Relaxed structures: I41/amd ScVO4(101) on Fd-3m Si(111)

3 cells of ScVO4(101) on 7 of Si(111), with [010] along [1-21]; the film is strained by −1.8% and −1.8% in the plane and +2.9% along its normal. The learned potential PET-MAD placed the film on the substrate, for up to three pairs of terminations. DFT then relaxed up to 6 Å on each side of the interface, with the rest of the substrate held and the rest of the film rigid, and the same atoms of each slab alone.

The interface (7 H, 96 O, 24 Sc, 112 Si and 24 V atoms), relaxed in r2SCAN+rVV10:
263
Lattice="0 6.6516 0 -13.441 -3.3258 0 0 0 57.6" pbc="T T F"
H -13.43 -3.32 7.081
H -11.509 0.006 7.081
H -7.669 0.006 7.081
H -3.829 0.006 7.081
H -9.589 3.332 7.081
H -5.749 3.332 7.081
H -1.909 3.332 7.081
Si -13.432 -3.322 8.575
Si -11.512 0.004 8.575
Si -7.672 0.004 8.575
Si -3.832 0.004 8.575
Si -9.592 3.33 8.575
Si -5.752 3.33 8.575
Si -1.911 3.33 8.575
Si -11.513 -2.215 9.331
Si -13.433 1.111 9.331
Si -9.593 1.111 9.331
Si -5.753 1.111 9.331
Si -1.913 1.111 9.331
Si -7.673 4.437 9.331
Si -3.833 4.437 9.331
Si -11.512 -2.214 11.68
Si -13.432 1.112 11.68
Si -9.591 1.112 11.68
Si -5.751 1.112 11.68
Si -1.911 1.112 11.68
Si -7.671 4.438 11.68
Si -3.831 4.438 11.68
Si -13.431 -1.106 12.459
Si -9.591 -1.106 12.459
Si -5.751 -1.106 12.459
Si -11.511 2.22 12.459
Si -7.671 2.22 12.459
Si -3.831 2.22 12.459
Si -1.911 5.546 12.459
Si -9.601 -1.109 14.806
Si -5.76 -1.109 14.806
Si -11.521 2.217 14.806
Si -7.681 2.217 14.806
Si -3.84 2.217 14.806
Si 0 2.217 14.806
Si -1.92 5.543 14.806
Si -11.521 0 15.59
Si -7.681 0 15.59
Si -3.84 0 15.59
Si 0 0 15.59
Si -9.601 3.326 15.59
Si -5.76 3.326 15.59
Si -1.92 3.326 15.59
Si -11.521 0 17.942
Si -7.681 0 17.942
Si -3.84 0 17.942
Si 0 0 17.942
Si -9.601 3.326 17.942
Si -5.76 3.326 17.942
Si -1.92 3.326 17.942
Si -11.521 -2.217 18.725
Si -9.601 1.109 18.725
Si -5.76 1.109 18.725
Si -1.92 1.109 18.725
Si -7.681 4.434 18.725
Si -3.84 4.434 18.725
Si 0 4.434 18.725
Si -11.521 -2.217 21.077
Si -9.601 1.109 21.077
Si -5.76 1.109 21.077
Si -1.92 1.109 21.077
Si -7.681 4.434 21.077
Si -3.84 4.434 21.077
Si 0 4.434 21.077
Si -9.601 -1.109 21.861
Si -5.76 -1.109 21.861
Si -11.521 2.217 21.861
Si -7.681 2.217 21.861
Si -3.84 2.217 21.861
Si 0 2.217 21.861
Si -1.92 5.543 21.861
Si -9.601 -1.109 24.213
Si -5.76 -1.109 24.213
Si -11.521 2.217 24.213
Si -7.681 2.217 24.213
Si -3.84 2.217 24.213
Si 0 2.217 24.213
Si -1.92 5.543 24.213
Si -11.521 0 24.997
Si -7.681 0 24.997
Si -3.84 0 24.997
Si 0 0 24.997
Si -9.601 3.326 24.997
Si -5.76 3.326 24.997
Si -1.92 3.326 24.997
Si -11.513 -0.01 27.336
Si -7.687 0.003 27.329
Si -3.868 -0.016 27.341
Si -1.927 3.326 27.338
Si -13.413 3.295 27.356
Si -9.598 3.337 27.372
Si -5.755 3.337 27.398
Si -1.92 1.084 28.01
Si -13.437 1.062 28.133
Si -9.601 1.1 28.104
Si -5.786 1.096 28.147
Si -11.525 -2.201 28.171
Si -3.809 4.445 28.192
Si -7.681 4.47 28.175
Si -2.014 1.159 30.311
Si -9.592 1.227 30.429
Si -11.541 -2.212 30.546
Si -13.341 1.1 30.502
Si -5.827 1.189 30.504
Si -3.742 4.449 30.579
Si -7.694 4.468 30.556
Si -1.756 5.678 31.22
Si -5.697 -1.109 31.282
Si -9.635 -0.954 31.277
Si -0.122 2.126 31.256
Si -11.47 2.244 31.347
Si -3.855 2.215 31.27
Si -7.747 2.282 31.409
O -1.188 5.923 32.845
O -0.578 2.056 32.922
O -5.433 -1.116 32.989
O -9.711 -0.995 32.994
Sc -5.071 0.934 33.431
Sc -9.496 3.594 33.47
Sc -0.475 4.039 33.511
O -5.396 2.894 33.604
O -9.694 1.638 33.739
O -11.695 -2.823 33.907
O -7.166 0.666 33.948
O -2.604 3.9 33.891
O -11.996 0.444 33.985
O -3.097 0.818 33.972
V -1.451 0.709 34.051
O -7.652 4.136 34.197
V -10.35 0.24 34.281
V -5.988 4.275 34.272
V -2.454 3.956 35.543
V -11.466 -2.805 35.55
V -6.942 0.708 35.581
O -5.203 0.683 35.579
O -9.741 3.919 35.583
O -0.709 3.971 35.572
O -1.152 0.628 35.748
O -10.285 0.342 36.019
O -5.723 4.204 35.977
O -12.244 -1.493 36.332
O -7.72 2.023 36.336
O -3.182 5.308 36.272
O -7.729 -0.596 36.358
O -12.174 2.525 36.351
O -3.233 2.668 36.352
Sc -12.401 0.521 36.797
Sc -3.484 0.649 36.789
Sc -7.961 4.032 36.759
Sc -9.035 0.626 37.721
Sc -0.058 0.611 37.683
Sc -4.545 3.97 37.732
O -9.247 -1.409 38.178
O -4.735 -0.645 38.167
O -4.796 1.93 38.178
O -9.267 2.657 38.185
O -0.285 2.655 38.166
O -0.322 5.248 38.188
O -11.167 0.625 38.421
O -2.179 0.64 38.385
O -6.683 3.966 38.408
O -11.677 -2.722 38.823
O -7.197 0.604 38.823
O -2.717 3.929 38.823
V -5.535 0.624 38.989
V -10.016 3.949 38.989
V -1.055 3.949 38.989
V -11.008 0.62 40.131
V -2.048 0.62 40.131
V -6.528 3.946 40.131
O -9.345 0.645 40.287
O -0.384 0.645 40.287
O -4.864 3.971 40.287
O -5.346 0.628 40.704
O -9.827 3.954 40.704
O -0.866 3.954 40.704
O -7.255 -1.411 40.965
O -11.757 -0.677 40.953
O -2.796 -0.677 40.953
O -11.736 1.915 40.965
O -2.775 1.915 40.965
O -7.277 2.649 40.953
Sc -12.009 -2.704 41.402
Sc -7.529 0.622 41.402
Sc -3.048 3.948 41.402
Sc -13.045 0.622 42.394
Sc -4.084 0.622 42.394
Sc -8.564 3.948 42.394
O -13.29 -1.406 42.84
O -8.831 -0.669 42.822
O -8.81 1.92 42.84
O -13.311 2.657 42.822
O -4.35 2.657 42.822
O -4.33 5.246 42.84
O -6.263 0.614 43.089
O -10.744 3.94 43.089
O -1.783 3.94 43.089
O -11.222 0.604 43.495
O -2.261 0.604 43.495
O -6.741 3.929 43.495
V -9.56 0.624 43.661
V -0.599 0.624 43.661
V -5.08 3.949 43.661
V -6.072 0.62 44.803
V -10.553 3.946 44.803
V -1.592 3.946 44.803
O -13.369 0.645 44.958
O -4.409 0.645 44.958
O -8.889 3.971 44.958
O -9.371 0.628 45.376
O -0.41 0.629 45.376
O -4.891 3.954 45.376
O -11.307 -1.407 45.611
O -6.813 -0.681 45.618
O -6.827 1.919 45.611
O -11.293 2.645 45.618
O -2.332 2.645 45.618
O -2.347 5.244 45.611
Sc -11.499 0.62 46.163
Sc -2.539 0.62 46.163
Sc -7.019 3.946 46.163
Sc -12.633 -2.698 47
Sc -8.153 0.628 47
Sc -3.673 3.954 47
O -8.326 -1.395 47.482
O -12.804 -0.674 47.478
O -3.843 -0.674 47.478
O -12.806 1.931 47.482
O -3.846 1.931 47.482
O -8.324 2.651 47.478
O -10.258 0.625 47.933
O -1.297 0.625 47.933
O -5.778 3.951 47.933
O -6.395 0.632 48.162
V -4.646 0.628 48.232
O -10.875 3.958 48.162
V -9.127 3.954 48.232
O -1.915 3.958 48.162
V -0.166 3.954 48.232
V -10.228 0.63 49.718
V -1.267 0.63 49.718
V -5.748 3.955 49.718
O -4.487 0.628 49.866
O -8.967 3.953 49.866
O -0.006 3.953 49.866
O -13.062 -2.688 50.066
O -8.581 0.638 50.066
O -4.101 3.964 50.066
Sc -11.105 -2.696 50.199
Sc -6.625 0.63 50.199
Sc -2.144 3.955 50.199
O -6.417 -1.343 50.465
O -10.888 -0.725 50.471
O -10.898 1.983 50.465
O -1.937 1.983 50.465
O -6.408 2.601 50.471
O -1.927 5.927 50.471

The strained slab of I41/amd ScVO4(101) alone (96 O, 24 Sc and 24 V atoms), relaxed in r2SCAN+rVV10:
144
Lattice="0 6.6516 0 -13.441 -3.3258 0 0 0 30.24" pbc="T T F"
O -9.702 -0.716 6.576
O -9.712 1.986 6.569
O -0.751 1.986 6.569
O -5.221 2.609 6.576
O -5.232 5.312 6.569
O -0.741 5.935 6.576
Sc -5.021 0.634 6.807
Sc -9.502 3.96 6.807
Sc -0.541 3.96 6.807
O -12.031 0.628 7.037
O -3.071 0.628 7.037
O -7.551 3.954 7.037
O -11.631 -2.687 7.155
O -7.151 0.638 7.155
O -2.67 3.964 7.155
V -10.368 0.635 7.334
V -1.407 0.634 7.334
V -5.888 3.96 7.334
V -11.467 -2.692 8.79
V -6.987 0.634 8.79
V -2.506 3.96 8.79
O -5.241 0.63 8.858
O -9.721 3.956 8.858
O -0.76 3.956 8.858
O -10.313 0.64 9.108
O -1.353 0.64 9.108
O -5.833 3.966 9.108
O -12.254 -1.383 9.548
O -7.784 -0.672 9.543
O -7.774 1.943 9.548
O -12.264 2.654 9.543
O -3.303 2.654 9.543
O -3.293 5.269 9.548
Sc -12.429 0.636 10.013
Sc -3.469 0.636 10.013
Sc -7.949 3.962 10.013
Sc -9.084 0.641 10.876
Sc -0.123 0.641 10.876
Sc -4.603 3.967 10.876
O -9.296 -1.385 11.415
O -4.795 -0.655 11.416
O -4.816 1.941 11.415
O -9.275 2.671 11.416
O -0.314 2.671 11.416
O -0.336 5.267 11.415
O -11.185 0.647 11.634
O -2.224 0.647 11.634
O -6.704 3.973 11.634
O -11.709 -2.708 12.051
O -7.229 0.618 12.051
O -2.748 3.944 12.051
V -5.567 0.638 12.217
V -10.047 3.964 12.217
V -1.087 3.964 12.217
V -11.04 0.634 13.359
V -2.079 0.634 13.359
V -6.56 3.96 13.359
O -9.376 0.66 13.514
O -0.416 0.66 13.514
O -4.896 3.986 13.514
O -5.378 0.643 13.932
O -9.859 3.969 13.932
O -0.898 3.969 13.932
O -7.287 -1.397 14.193
O -11.789 -0.662 14.181
O -2.828 -0.662 14.181
O -11.767 1.929 14.193
O -2.807 1.929 14.193
O -7.308 2.663 14.181
Sc -12.041 -2.689 14.63
Sc -7.56 0.637 14.63
Sc -3.08 3.962 14.63
Sc -13.076 0.637 15.622
Sc -4.116 0.637 15.622
Sc -8.596 3.963 15.622
O -8.862 -0.654 16.05
O -13.343 2.672 16.05
O -4.382 2.672 16.05
O -13.322 -1.391 16.068
O -8.842 1.935 16.068
O -4.362 5.261 16.068
O -6.295 0.629 16.317
O -10.776 3.955 16.317
O -1.815 3.955 16.317
O -11.253 0.618 16.723
O -2.293 0.618 16.723
O -6.773 3.944 16.723
V -9.592 0.638 16.889
V -0.631 0.638 16.889
V -5.112 3.964 16.889
V -6.104 0.634 18.031
V -10.584 3.96 18.031
V -1.624 3.96 18.031
O -13.401 0.66 18.186
O -4.44 0.66 18.186
O -8.921 3.986 18.186
O -9.403 0.643 18.604
O -0.442 0.643 18.604
O -4.923 3.969 18.604
O -11.339 -1.393 18.839
O -6.844 -0.666 18.846
O -6.859 1.933 18.839
O -11.325 2.66 18.846
O -2.364 2.66 18.846
O -2.378 5.259 18.839
Sc -11.531 0.635 19.392
Sc -2.571 0.635 19.392
Sc -7.051 3.961 19.392
Sc -12.665 -2.684 20.228
Sc -8.185 0.642 20.228
Sc -3.705 3.968 20.228
O -8.358 -1.38 20.71
O -12.836 -0.66 20.706
O -3.875 -0.66 20.706
O -12.838 1.945 20.71
O -3.877 1.945 20.71
O -8.355 2.666 20.706
O -10.29 0.64 21.161
O -1.329 0.64 21.161
O -5.809 3.966 21.161
O -10.907 -2.679 21.39
O -6.427 0.647 21.39
O -1.946 3.973 21.39
V -4.678 0.642 21.46
V -9.158 3.968 21.46
V -0.198 3.968 21.46
V -10.26 0.644 22.946
V -1.299 0.644 22.946
V -5.779 3.97 22.946
O -4.518 0.642 23.094
O -8.998 3.968 23.094
O -0.038 3.968 23.094
O -13.093 -2.673 23.294
O -8.613 0.653 23.294
O -4.133 3.978 23.294
Sc -11.137 -2.682 23.427
Sc -6.657 0.644 23.427
Sc -2.176 3.97 23.427
O -6.449 -1.328 23.693
O -10.92 -0.71 23.699
O -10.929 1.998 23.693
O -1.969 1.998 23.693
O -6.439 2.616 23.699
O -1.959 5.942 23.699
